Relaxed point defects in NaGaTe2 (I4/mcm)

Each is one defect in a periodic cell, named by the atoms that it adds and removes. Nearby atoms may have rearranged, and its site needn't be the most stable one. Unless it was free, the lattice is the bulk crystal's, which may come from another functional.

Na in place of one Te atom (Ga12Na13Te23, charge -1), relaxed in r2SCAN:
48
Lattice="-8.2457 8.2457 0 8.2457 8.2457 0 4.1228 4.1228 -10.2849" pbc="T T T"
Te 2.646 6.764 -10.258
Te 9.397 10.734 -10.282
Te 1.519 11.008 -10.266
Te 2.707 15.092 -10.233
Ga 4.316 8.483 -8.758
Na 4.107 4.346 -8.556
Ga 0.011 12.384 -8.552
Ga 4.19 16.568 -8.571
Na 0.213 8.22 -8.541
Ga 8.119 12.262 -8.512
Na 3.888 12.521 -8.414
Na 0.133 16.252 -8.419
Te 1.357 5.476 -6.942
Te 5.543 15.061 -6.874
Te 2.681 17.909 -6.871
Te 5.53 6.714 -6.802
Te 2.563 9.642 -6.776
Te 6.695 10.837 -6.776
Te -1.435 10.929 -6.847
Te 1.44 13.811 -6.814
Na 4.028 4.117 -5.21
Na -0.012 8.109 -5.192
Ga 4.05 8.166 -5.219
Ga 4.05 16.419 -5.163
Na 8.166 8.229 -5.09
Ga -0.017 12.345 -5.117
Na 4.128 12.294 -5.07
Ga 8.219 12.333 -5.078
Te -2.677 9.694 -3.573
Te 1.429 2.553 -3.529
Te -1.523 5.548 -3.5
Te 5.487 9.596 -3.477
Te 2.593 6.705 -3.44
Te 1.417 10.931 -3.4
Te -1.425 13.792 -3.409
Te 2.708 15.044 -3.307
Na -0.285 8.473 -1.859
Na -3.935 12.101 -1.873
Ga 4.058 8.173 -1.79
Ga -4.042 8.309 -1.726
Na 8.253 8.493 -1.731
Ga 0.024 12.394 -1.697
Na 4.397 12.372 -1.713
Ga 0.234 4.298 -1.576
Na 2.044 6.183 -0.053
Te 1.486 13.857 -0.057
Te 2.495 9.421 -0.016
Te -5.483 9.751 -0.007

Na in place of one Te atom (Ga12Na13Te23, charge +2, atomic moments summing to 0.6 μB), loosely relaxed in r2SCAN:
48
Lattice="-8.2457 8.2457 0 8.2457 8.2457 0 4.1228 4.1228 -10.2849" pbc="T T T"
Te 2.504 6.618 -10.277
Te 1.531 11.002 -10.283
Te -1.382 13.892 -10.282
Te 2.741 15.114 -10.22
Ga 8.163 12.301 -8.57
Ga 0.027 12.397 -8.57
Ga 4.196 16.565 -8.551
Na -0.189 8.37 -8.534
Na -3.998 12.184 -8.539
Na 3.91 12.64 -8.453
Na 0.26 16.282 -8.45
Ga 3.364 7.493 -8.035
Te 1.441 5.568 -6.996
Te 5.548 6.752 -6.868
Te 2.631 9.69 -6.884
Te 5.585 15.089 -6.862
Te 2.728 17.965 -6.865
Te 6.786 10.907 -6.788
Te -1.402 10.967 -6.808
Te 1.462 13.828 -6.829
Na 4.254 4.254 -5.16
Ga 4.155 8.29 -5.169
Na 0.127 8.386 -5.161
Ga 4.104 16.476 -5.165
Ga 0.063 4.179 -5.124
Ga 0.034 12.401 -5.11
Na 4.236 12.564 -5.081
Na 0.214 16.59 -5.079
Te -2.65 9.723 -3.574
Te 5.628 9.752 -3.472
Te 1.539 2.718 -3.411
Te -1.39 5.641 -3.395
Te 2.71 6.839 -3.439
Te 1.48 10.986 -3.399
Te -1.38 13.851 -3.405
Te 2.734 15.102 -3.346
Ga -0.7 3.402 -2.263
Ga 4.167 8.288 -1.766
Na -0.269 8.649 -1.815
Na -3.723 12.105 -1.814
Ga -4.029 8.343 -1.713
Ga 0.034 12.407 -1.703
Na 4.016 12.527 -1.711
Na 0.162 16.382 -1.709
Na 2.076 6.21 -0.306
Te 5.324 6.642 -0.014
Te 2.522 9.468 -0.027
Te 1.49 13.857 -0.034

Na in place of one Ga atom (Ga11Na13Te24, charge -2), relaxed in r2SCAN:
48
Lattice="-8.2457 8.2457 0 8.2457 8.2457 0 4.1228 4.1228 -10.2849" pbc="T T T"
Te 1.429 10.947 -10.271
Te -1.42 13.8 -10.273
Te 5.581 17.931 -10.257
Te 2.682 15.035 -10.133
Na 4.143 4.377 -8.569
Na 8.01 8.228 -8.579
Na 0.267 8.262 -8.579
Na 4.152 8.258 -8.588
Na 4.105 12.122 -8.588
Ga 8.207 12.33 -8.611
Ga -0.02 12.348 -8.531
Ga 4.16 16.512 -8.519
Te 1.428 5.548 -6.96
Te 1.436 13.806 -6.862
Te -1.432 10.939 -6.763
Te 6.806 10.922 -6.832
Te 5.562 15.067 -6.807
Te 2.701 17.922 -6.826
Te 5.702 6.668 -6.664
Te 2.565 9.83 -6.691
Ga 4.121 8.249 -5.31
Ga 0.028 4.144 -5.163
Na 8.174 8.182 -5.152
Na 0.099 8.337 -5.154
Na 4.057 12.294 -5.159
Na 4.187 4.206 -5.146
Ga 0.026 12.394 -5.07
Ga 4.096 16.468 -5.11
Te 5.549 9.665 -3.582
Te -1.422 5.545 -3.458
Te 2.714 6.85 -3.539
Te -2.68 9.685 -3.456
Te 1.427 2.705 -3.447
Te 1.412 10.951 -3.317
Te -1.418 13.77 -3.312
Te 2.678 15.053 -3.349
Ga 4.143 8.258 -1.808
Ga -0.018 4.111 -1.66
Na 4.041 4.227 -1.732
Na 0.1 8.173 -1.734
Ga -4.098 8.268 -1.697
Na 8.129 8.319 -1.72
Na 4.202 12.253 -1.724
Ga -0.023 12.338 -1.605
Te 1.545 5.678 -0.287
Te -1.554 2.571 -0.203
Te 5.53 6.801 -0.031
Te 2.69 9.651 -0.038

Na in place of one Ga atom (Ga11Na13Te24, charge -1, atomic moments summing to 0.6 μB), relaxed in r2SCAN:
48
Lattice="-8.2457 8.2457 0 8.2457 8.2457 0 4.1228 4.1228 -10.2849" pbc="T T T"
Te 1.429 10.949 -10.26
Te -1.443 13.794 -10.26
Te 5.576 17.925 -10.255
Te 2.681 15.018 -10.133
Na 4.14 4.223 -8.565
Na 4.162 8.248 -8.602
Na 8.073 8.224 -8.583
Na 0.164 8.264 -8.582
Na 4.118 12.197 -8.595
Ga 8.209 12.331 -8.595
Ga -0.024 12.35 -8.526
Ga 4.152 16.502 -8.521
Te 1.457 5.564 -6.989
Te 1.425 13.811 -6.856
Te -1.425 10.931 -6.759
Te 6.798 10.921 -6.848
Te 5.562 15.069 -6.812
Te 2.702 17.918 -6.83
Te 2.612 9.84 -6.675
Te 5.702 6.703 -6.63
Ga 4.113 8.244 -5.286
Ga 0.039 4.153 -5.211
Na 4.087 12.357 -5.15
Na 8.222 8.222 -5.137
Na 0.079 8.339 -5.145
Na -4.046 12.417 -5.138
Ga 0.023 12.393 -5.063
Ga 4.101 16.47 -5.111
Te 1.422 2.692 -3.504
Te -1.414 5.567 -3.52
Te 2.724 6.852 -3.477
Te -2.694 9.69 -3.443
Te 5.557 9.673 -3.437
Te 1.411 10.947 -3.319
Te -1.418 13.764 -3.304
Te 2.684 15.05 -3.35
Ga -0.004 4.132 -1.772
Na 4.086 4.161 -1.739
Na 0.031 8.236 -1.732
Ga 4.126 8.237 -1.743
Na 8.205 8.222 -1.715
Ga -4.107 8.268 -1.686
Na 4.104 12.352 -1.728
Ga -0.027 12.326 -1.604
Te -1.568 2.591 -0.326
Te 1.532 5.664 -0.337
Te 5.529 6.788 -0.001
Te 2.686 9.653 -0.011

Ga in place of one Te atom (Ga13Na12Te23, charge +1), relaxed in r2SCAN:
48
Lattice="-8.2457 8.2457 0 8.2457 8.2457 0 4.1228 4.1228 -10.2849" pbc="T T T"
Te 2.786 15.166 -10.236
Na 0.05 8.3 -8.553
Ga 8.165 12.281 -8.624
Na -4.045 12.42 -8.554
Ga 0.134 12.456 -8.557
Ga 4.263 16.633 -8.591
Na 4.13 12.687 -8.507
Na 0.306 16.472 -8.504
Ga 4.058 8.232 -8.268
Te 1.373 5.488 -6.983
Te 6.701 10.806 -6.972
Te -1.338 11.015 -6.876
Te 5.611 15.138 -6.897
Te 2.766 17.975 -6.883
Te 1.534 13.876 -6.828
Te 5.463 6.692 -6.716
Te 2.52 9.565 -6.654
Ga 8.167 12.279 -5.32
Na 3.986 4.084 -5.172
Na -0.047 8.092 -5.164
Ga 4.128 16.489 -5.163
Na 8.103 8.238 -5.135
Na 4.089 12.187 -5.147
Ga 0.064 12.419 -5.133
Ga 3.981 8.091 -5.004
Te -1.593 5.46 -3.675
Te 1.345 2.594 -3.59
Te -2.602 9.756 -3.57
Te 5.49 9.598 -3.461
Te 1.479 11.003 -3.399
Te -1.354 13.858 -3.425
Te 2.56 6.673 -3.263
Te 2.78 15.139 -3.304
Ga -0.113 4.087 -2.05
Na -0.055 8.587 -1.789
Na -3.82 12.337 -1.793
Na 4.128 12.365 -1.753
Ga 4.077 8.19 -1.72
Ga -3.951 8.385 -1.737
Ga 0.082 12.46 -1.702
Na 0.02 16.505 -1.743
Te 1.559 13.92 -0.064
Te -1.368 2.773 -0.008
Ga 0.677 5.209 -0.024
Te 5.497 6.755 -0.025
Te -2.477 6.922 -0.005
Te 2.642 9.614 -0.028
Te -5.391 9.817 -0.003

Ga in place of one Te atom (Ga13Na12Te23, charge +3), loosely relaxed in r2SCAN:
48
Lattice="-8.2457 8.2457 0 8.2457 8.2457 0 4.1228 4.1228 -10.2849" pbc="T T T"
Te 1.513 10.999 -10.275
Te 6.695 13.669 -10.26
Te -1.394 13.895 -10.281
Te 5.599 17.964 -10.273
Te 2.477 6.643 -10.215
Te 9.552 10.823 -10.229
Te 2.73 15.122 -10.17
Ga 0.024 12.41 -8.574
Na -0.252 8.288 -8.535
Na -4.09 12.12 -8.539
Ga 8.147 12.283 -8.548
Na 4.03 12.532 -8.505
Na 0.14 16.398 -8.489
Ga 4.183 16.56 -8.5
Ga 3.585 7.7 -8.17
Te 1.459 5.611 -7.018
Te 5.612 6.813 -6.864
Te 2.707 9.754 -6.893
Te 1.477 13.844 -6.874
Te -1.379 10.992 -6.801
Te 5.589 15.093 -6.804
Te 2.727 17.975 -6.802
Te 6.828 10.937 -6.686
Ga 0.107 4.234 -5.178
Ga 4.21 8.356 -5.229
Na 0.109 8.529 -5.173
Na -3.842 12.474 -5.17
Ga -4.11 8.267 -5.117
Ga 0.075 12.43 -5.114
Na 4.116 12.611 -5.117
Na 0.275 16.477 -5.108
Te 2.805 6.914 -3.476
Te -2.64 9.744 -3.492
Te -1.326 5.624 -3.381
Te 5.653 9.651 -3.366
Te 1.495 10.995 -3.395
Te -1.352 13.857 -3.404
Te 1.475 2.835 -3.346
Te 2.75 15.119 -3.324
Ga -0.888 3.284 -2.304
Ga -4.032 8.353 -1.688
Na -0.165 8.682 -1.698
Na -3.688 12.267 -1.707
Ga 0.026 12.394 -1.672
Ga 1.182 5.353 -1.616
Ga 4.131 8.236 -1.619
Na 3.856 12.466 -1.64
Na 0.127 16.249 -1.647

Ga in place of one Te atom (Ga13Na12Te23, charge -1), loosely relaxed in r2SCAN:
48
Lattice="-8.2457 8.2457 0 8.2457 8.2457 0 4.1228 4.1228 -10.2849" pbc="T T T"
Te 6.836 13.904 -10.267
Te 2.743 6.69 -10.202
Te 1.558 10.963 -10.24
Te 2.738 15.127 -10.24
Ga 4.311 8.476 -8.706
Na 4.185 4.262 -8.567
Ga 8.123 12.324 -8.566
Ga 0.046 12.376 -8.558
Na 4.167 12.511 -8.569
Ga 4.21 16.586 -8.569
Na 0.232 8.168 -8.545
Na 0.11 16.381 -8.508
Te 1.41 5.448 -6.908
Te 6.696 10.884 -6.853
Te 1.478 13.828 -6.865
Te 5.579 15.094 -6.87
Te 2.706 17.92 -6.864
Te 5.507 6.798 -6.843
Te 2.602 9.597 -6.789
Te -1.417 10.968 -6.824
Na 4.043 4.127 -5.208
Na 0.014 8.097 -5.152
Ga 3.992 8.115 -5.141
Na 8.077 8.19 -5.146
Na 4.122 12.261 -5.123
Ga 8.199 12.297 -5.148
Ga 0.023 12.406 -5.14
Ga 4.094 16.446 -5.148
Te 1.38 2.483 -3.56
Te -2.626 9.71 -3.552
Te -1.498 5.453 -3.49
Te 5.473 9.588 -3.485
Te 1.463 11.013 -3.413
Te -1.427 13.827 -3.431
Te 2.516 6.759 -3.3
Te 2.782 15.045 -3.302
Na -0.025 8.642 -1.763
Na -4.027 12.237 -1.807
Ga 0.144 4.003 -1.71
Ga -3.962 8.295 -1.722
Ga 4.01 8.255 -1.721
Na 8.183 8.337 -1.733
Na 4.409 12.268 -1.705
Ga 0.035 12.444 -1.703
Ga 0.882 6.025 -0.385
Te 5.28 6.671 -0.012
Te -5.421 9.744 -0.034
Te 1.462 13.923 -0.041

Ga in place of one Te atom (Ga13Na12Te23, charge +2, atomic moments summing to 0.6 μB), loosely relaxed in r2SCAN:
48
Lattice="-8.2457 8.2457 0 8.2457 8.2457 0 4.1228 4.1228 -10.2849" pbc="T T T"
Te 9.568 10.856 -10.253
Te 6.73 13.7 -10.272
Te 2.509 6.656 -10.209
Te 2.732 15.119 -10.187
Ga 8.161 12.3 -8.554
Ga 0.025 12.404 -8.579
Na -0.194 8.296 -8.527
Na -4.077 12.187 -8.536
Na 4.042 12.519 -8.508
Na 0.119 16.414 -8.494
Ga 4.19 16.562 -8.516
Ga 3.534 7.675 -8.113
Te 1.469 5.608 -7.002
Te 5.604 6.776 -6.897
Te 2.653 9.754 -6.897
Te 1.478 13.848 -6.879
Te -1.386 10.985 -6.805
Te 5.59 15.096 -6.816
Te 2.731 17.972 -6.823
Te 6.841 10.957 -6.678
Ga 4.146 8.279 -5.193
Na 0.122 8.488 -5.16
Na -3.891 12.504 -5.161
Ga 0.124 4.245 -5.138
Ga -4.11 8.268 -5.127
Ga 0.067 12.433 -5.124
Na 4.154 12.555 -5.112
Na 0.21 16.506 -5.1
Te 5.633 9.726 -3.469
Te -2.634 9.755 -3.512
Te 2.723 6.859 -3.374
Te 1.491 11.005 -3.401
Te -1.359 13.862 -3.406
Te 1.527 2.818 -3.346
Te -1.301 5.636 -3.334
Te 2.745 15.115 -3.344
Ga -0.86 3.253 -2.299
Ga 4.163 8.28 -1.672
Ga -4.034 8.358 -1.702
Na -0.127 8.642 -1.718
Na -3.733 12.271 -1.721
Ga 0.028 12.4 -1.683
Na 0.11 16.293 -1.654
Na 3.926 12.478 -1.649
Ga 1.145 5.243 -1.473
Te -2.607 6.888 -0.009
Te -5.518 9.763 -0.002
Te 1.483 13.848 -0.002

Te in place of one Na atom (Ga32Na31Te65, charge +1), relaxed in r2SCAN:
128
Lattice="-16.4914 0 0 0 -16.4914 0 -8.2457 -8.2457 13.7132" pbc="T T T"
Te -5.591 -15.095 0.034
Te -13.725 -14.94 0.002
Te -15.102 -10.911 0.038
Te -10.931 -9.704 0.047
Te -9.717 -5.562 0.048
Te -1.38 -5.574 0.037
Te -14.96 -2.764 0.004
Te -10.916 -1.378 0.035
Te -9.63 -13.78 0.063
Te -6.785 -10.921 0.056
Te -2.687 -9.614 0.056
Te -13.805 -6.861 0.072
Te -5.567 -6.771 0.06
Te -6.885 -2.688 0.06
Ga -4.205 -16.599 1.691
Na -8.262 -16.472 1.727
Ga -12.312 -16.37 1.691
Ga -16.611 -12.298 1.69
Na -12.244 -12.298 1.737
Na -4.183 -12.247 1.714
Na -16.487 -8.235 1.725
Ga -16.376 -4.181 1.696
Na -12.316 -4.234 1.714
Ga -8.203 -12.356 1.775
Ga -12.377 -8.297 1.772
Ga -4.112 -8.183 1.77
Na -4.25 -4.156 1.784
Ga -8.307 -4.118 1.77
Na -8.239 -8.229 2.013
Te -16.501 -16.484 3.226
Te -13.755 -17.835 3.411
Te -2.74 -15.131 3.394
Te -15.141 -13.752 3.398
Te -17.843 -2.728 3.412
Te -5.58 -17.966 3.491
Te -10.932 -14.998 3.484
Te -6.735 -13.787 3.471
Te -17.985 -10.923 3.488
Te -9.622 -10.933 3.504
Te -13.808 -9.753 3.478
Te -5.543 -9.591 3.494
Te -10.955 -6.881 3.498
Te -2.68 -6.729 3.476
Te -14.996 -5.553 3.484
Te -6.88 -5.533 3.497
Te -9.768 -2.688 3.478
Ga -4.13 -16.565 5.206
Na -8.259 -16.477 5.187
Ga -12.363 -16.399 5.212
Ga -16.579 -12.362 5.207
Ga -8.178 -12.365 5.205
Na -4.187 -12.211 5.223
Na -16.478 -8.251 5.181
Ga -12.387 -8.311 5.208
Ga -4.109 -8.16 5.205
Na -12.322 -4.259 5.236
Ga -16.403 -4.12 5.212
Ga -8.319 -4.105 5.206
Na -12.242 -12.308 5.254
Na -4.244 -4.153 5.313
Na -8.236 -8.229 5.496
Na -16.485 -16.48 6.158
Te -15.003 -19.197 6.94
Te -6.869 -19.145 6.883
Te -19.206 -17.965 6.932
Te -10.967 -17.902 6.87
Te -5.525 -15.069 6.876
Te -13.78 -14.996 6.938
Te -17.982 -13.777 6.933
Te -9.638 -13.81 6.875
Te -15.08 -10.972 6.876
Te -6.798 -10.923 6.939
Te -10.944 -9.691 6.94
Te -19.156 -9.626 6.876
Te -13.836 -6.85 6.881
Te -5.547 -6.772 6.946
Te -17.904 -5.513 6.877
Te -9.702 -5.544 6.94
Na -12.336 -20.662 8.639
Ga -16.487 -20.612 8.634
Ga -8.254 -20.583 8.624
Ga -20.626 -16.486 8.631
Ga -12.361 -16.483 8.626
Na -8.26 -16.473 8.602
Ga -16.505 -12.36 8.628
Ga -8.248 -12.378 8.622
Na -20.656 -12.319 8.633
Na -16.476 -8.259 8.604
Ga -20.586 -8.228 8.623
Ga -12.403 -8.244 8.622
Na -20.669 -20.61 8.668
Na -12.336 -12.339 8.662
Na -16.499 -16.492 9.199
Na -8.259 -8.226 9.237
Te -15.042 -22.039 10.329
Te -6.815 -21.99 10.332
Te -9.708 -19.136 10.304
Te -22.052 -17.928 10.33
Te -10.938 -15.04 10.328
Te -6.788 -13.826 10.292
Te -9.676 -10.975 10.346
Te -17.953 -10.931 10.322
Te -21.998 -9.651 10.336
Te -13.847 -9.7 10.298
Te -19.144 -6.773 10.304
Te -10.998 -6.812 10.337
Te -17.912 -19.184 10.361
Te -13.791 -17.901 10.35
Te -19.2 -15.069 10.356
Te -15.085 -13.788 10.352
Na -12.375 -20.569 12.02
Ga -8.283 -20.574 12.014
Na -8.245 -16.489 12.02
Na -20.61 -12.373 12.02
Ga -8.208 -12.396 12.018
Ga -12.415 -8.276 12.015
Ga -20.58 -8.191 12.019
Na -16.497 -8.239 12.021
Na -20.598 -20.579 12.052
Ga -16.452 -20.612 12.056
Ga -20.624 -16.522 12.057
Ga -12.37 -16.444 12.056
Ga -16.544 -12.358 12.051
Na -12.392 -12.385 12.061
Na -16.491 -16.494 12.375
Na -8.253 -8.237 13.523
Te -9.789 -21.953 13.708
Te -11.034 -9.775 13.711

One Na vacancy (Ga32Na31Te64, charge -1), relaxed in r2SCAN:
127
Lattice="-16.4914 0 0 0 -16.4914 0 -8.2457 -8.2457 13.7132" pbc="T T T"
Te -5.579 -15.075 -0.001
Te -13.741 -15.017 0.011
Te -9.671 -13.782 0.007
Te -1.47 -13.742 0.014
Te -2.692 -9.676 0.005
Te -13.793 -6.822 0.008
Te -5.562 -6.827 -0.001
Te -1.423 -5.576 0.008
Te -15.019 -2.759 0.003
Te -2.752 -1.481 0
Ga -12.357 -16.492 1.717
Na -8.243 -16.495 1.711
Ga -4.138 -16.502 1.712
Ga -16.485 -12.359 1.716
Na -12.341 -12.351 1.725
Ga -8.241 -12.359 1.718
Na -4.139 -12.354 1.715
Na -16.487 -8.251 1.714
Ga -12.356 -8.25 1.715
Ga -4.132 -8.253 1.718
Na -8.248 -8.245 1.708
Ga -16.493 -4.136 1.721
Na -12.351 -4.141 1.726
Ga -8.249 -4.135 1.713
Na -4.139 -4.15 1.719
Te -13.738 -17.965 3.431
Te -5.573 -17.924 3.434
Te -10.917 -15.071 3.432
Te -2.757 -15.024 3.416
Te -6.817 -13.799 3.425
Te -15.016 -13.746 3.425
Te -17.91 -10.917 3.432
Te -9.667 -10.93 3.442
Te -13.777 -9.678 3.437
Te -5.558 -9.677 3.443
Te -10.927 -6.82 3.43
Te -2.705 -6.824 3.428
Te -15.072 -5.58 3.436
Te -6.823 -5.569 3.43
Te -17.969 -2.754 3.43
Te -9.672 -2.7 3.428
Na -16.5 -16.497 4.173
Ga -12.346 -16.514 5.143
Na -8.242 -16.496 5.149
Ga -4.15 -16.475 5.138
Ga -16.47 -12.35 5.138
Na -16.487 -8.249 5.148
Ga -16.517 -4.149 5.145
Ga -8.252 -4.132 5.148
Na -4.131 -4.14 5.147
Na -12.36 -12.369 5.155
Ga -8.237 -12.372 5.151
Na -4.128 -12.36 5.151
Na -8.23 -8.259 5.236
Ga -12.356 -8.246 5.152
Ga -4.128 -8.243 5.156
Na -12.357 -4.134 5.155
Te -15.062 -19.207 6.833
Te -6.813 -19.189 6.844
Te -19.213 -17.927 6.837
Te -13.777 -15.067 6.845
Te -17.929 -13.773 6.837
Te -10.915 -17.925 6.87
Te -5.582 -15.065 6.869
Te -9.679 -13.799 6.857
Te -6.814 -10.95 6.873
Te -15.059 -10.925 6.868
Te -19.182 -9.68 6.853
Te -10.93 -9.668 6.872
Te -13.799 -6.814 6.854
Te -5.56 -6.826 6.879
Te -17.925 -5.571 6.884
Te -9.671 -5.553 6.878
Na -16.513 -16.487 8.22
Na -20.619 -20.613 8.565
Ga -16.475 -20.617 8.568
Na -12.365 -20.62 8.568
Ga -8.235 -20.603 8.579
Ga -20.632 -16.508 8.563
Ga -12.359 -16.485 8.567
Na -8.249 -16.49 8.57
Na -20.616 -12.371 8.57
Ga -16.507 -12.365 8.562
Na -12.365 -12.376 8.568
Ga -8.257 -12.38 8.584
Ga -20.611 -8.262 8.583
Na -16.493 -8.246 8.57
Ga -12.376 -8.236 8.579
Na -8.267 -8.245 8.93
Te -15.055 -22.047 10.29
Te -6.817 -22.023 10.299
Te -17.909 -19.178 10.278
Te -9.675 -19.161 10.278
Te -22.044 -17.927 10.3
Te -13.786 -17.926 10.28
Te -19.192 -15.068 10.261
Te -10.938 -15.059 10.29
Te -15.073 -13.813 10.261
Te -6.814 -13.827 10.275
Te -9.679 -10.966 10.309
Te -17.926 -10.942 10.294
Te -22.022 -9.678 10.317
Te -13.816 -9.684 10.273
Te -19.169 -6.813 10.27
Te -10.968 -6.814 10.305
Na -16.478 -16.502 11.894
Na -20.613 -20.601 11.999
Ga -16.49 -20.609 11.994
Na -12.375 -20.607 12.001
Ga -8.267 -20.597 12.003
Ga -20.609 -16.486 11.995
Ga -12.364 -16.499 11.997
Na -8.24 -16.496 12.007
Na -20.6 -12.379 12.002
Ga -16.491 -12.386 11.989
Na -12.385 -12.381 11.995
Ga -8.228 -12.398 12.006
Na -16.487 -8.25 12.007
Ga -12.393 -8.272 12.003
Ga -20.591 -8.223 12.007
Na -8.243 -8.253 12.973
Te -23.308 -19.171 13.706
Te -15.06 -19.178 13.706
Te -19.171 -17.92 13.704
Te -17.921 -13.813 13.711
Te -15.063 -10.962 13.706
Te -19.158 -9.667 13.71
